Relaxed crystal structures

Rb2Bi2(SeO3)3F2 (Cm), relaxed in r2SCAN+rVV10:
{"group": "Cm", "cell": {"a": 13.032, "b": 5.935, "c": 7.647, "beta": 92.71}, "sites": [["Rb", "2a", 0, 0, 0], ["Rb", "2a", 0.4243, 0, 0.3414], ["Bi", "2a", 0.1164, 0, 0.5216], ["Bi", "2a", 0.713, 0, 0.182], ["Se", "2a", 0.3106, 0, 0.8939], ["Se", "2a", 0.61, 0, 0.7501], ["Se", "2a", 0.8431, 0, 0.5657], ["O", "2a", 0.1874, 0, 0.8145], ["O", "2a", 0.5828, 0, 0.9664], ["O", "2a", 0.9395, 0, 0.421], ["O", "4b", 0.0351, 0.2838, 0.669], ["O", "4b", 0.2704, 0.2824, 0.4825], ["O", "4b", 0.3116, 0.2246, 0.0341], ["F", "4b", 0.0972, 0.2509, 0.2664]]}

RbBiCo2O6 (C2/m), relaxed in r2SCAN+rVV10:
{"group": "C2/m", "cell": {"a": 5.173, "b": 8.867, "c": 6.88, "beta": 102.7}, "sites": [["Rb", "2d", 0, 0.5, 0.5], ["Bi", "2a", 0, 0, 0], ["Co", "4g", 0, 0.3332, 0], ["O", "4i", 0.6795, 0, 0.1484], ["O", "8j", 0.2281, 0.1822, 0.1506]]}

RbBiAl2O6 (C2/m), relaxed in r2SCAN+rVV10:
{"group": "C2/m", "cell": {"a": 5.173, "b": 8.916, "c": 6.932, "beta": 102.6}, "sites": [["Rb", "2d", 0, 0.5, 0.5], ["Bi", "2a", 0, 0, 0], ["Al", "4g", 0, 0.3328, 0], ["O", "4i", 0.6866, 0, 0.1471], ["O", "8j", 0.2222, 0.1777, 0.1484]]}

RbBiCo2O6 (Cmcm), no spin, relaxed in r2SCAN+rVV10:
{"group": "Cmcm", "cell": {"a": 8.869, "b": 5.173, "c": 13.417}, "sites": [["Rb", "4c", 0, 0.3568, 0.25], ["Bi", "4a", 0, 0, 0], ["Co", "8e", 0.3331, 0, 0], ["O", "8f", 0, 0.6361, 0.0742], ["O", "16h", 0.1823, 0.184, 0.0753]]}

RbBiMgMnO6 (P312), relaxed in r2SCAN+rVV10:
{"group": "P312", "cell": {"a": 5.271, "c": 6.703}, "sites": [["Bi", "1a", 0, 0, 0], ["Mg", "1c", "1/3", "2/3", 0], ["Mn", "1e", "2/3", "1/3", 0], ["Rb", "1d", "1/3", "2/3", 0.5], ["O", "6l", 0.3614, 0.3362, 0.154]]}

RbBiMgPdO6 (P312), relaxed in r2SCAN:
{"group": "P312", "cell": {"a": 5.389, "c": 6.817}, "sites": [["Bi", "1a", 0, 0, 0], ["Mg", "1c", "1/3", "2/3", 0], ["Pd", "1e", "2/3", "1/3", 0], ["Rb", "1d", "1/3", "2/3", 0.5], ["O", "6l", 0.3505, 0.3371, 0.1536]]}

RbBiMgNiO6 (P312), relaxed in r2SCAN+rVV10:
{"group": "P312", "cell": {"a": 5.221, "c": 6.707}, "sites": [["Bi", "1a", 0, 0, 0], ["Mg", "1c", "1/3", "2/3", 0], ["Ni", "1e", "2/3", "1/3", 0], ["Rb", "1d", "1/3", "2/3", 0.5], ["O", "6l", 0.3671, 0.3378, 0.1539]]}

RbBiMgPdO6 (P312), relaxed in r2SCAN+rVV10:
{"group": "P312", "cell": {"a": 5.372, "c": 6.729}, "sites": [["Bi", "1a", 0, 0, 0], ["Mg", "1c", "1/3", "2/3", 0], ["Pd", "1e", "2/3", "1/3", 0], ["Rb", "1d", "1/3", "2/3", 0.5], ["O", "6l", 0.3506, 0.3374, 0.156]]}

RbBiCo2O6 (P312), no spin, relaxed in r2SCAN+rVV10:
{"group": "P312", "cell": {"a": 5.149, "c": 6.727}, "sites": [["Bi", "1a", 0, 0, 0], ["Co", "1c", "1/3", "2/3", 0], ["Co", "1e", "2/3", "1/3", 0], ["Rb", "1d", "1/3", "2/3", 0.5], ["O", "6l", 0.3653, 0.3651, 0.1492]]}

RbBiAl2O6 (P312), relaxed in r2SCAN+rVV10:
{"group": "P312", "cell": {"a": 5.158, "c": 6.8}, "sites": [["Bi", "1a", 0, 0, 0], ["Al", "1c", "1/3", "2/3", 0], ["Al", "1e", "2/3", "1/3", 0], ["Rb", "1d", "1/3", "2/3", 0.5], ["O", "6l", 0.3561, 0.3569, 0.1472]]}

RbBiMgPdO6 (P6322), relaxed in r2SCAN+rVV10:
{"group": "P6_322", "cell": {"a": 5.372, "c": 13.45}, "sites": [["Rb", "2a", 0, 0, 0], ["Mg", "2b", 0, 0, 0.25], ["Pd", "2c", "1/3", "2/3", 0.25], ["Bi", "2d", "1/3", "2/3", 0.75], ["O", "12i", 0.0173, 0.6707, 0.328]]}
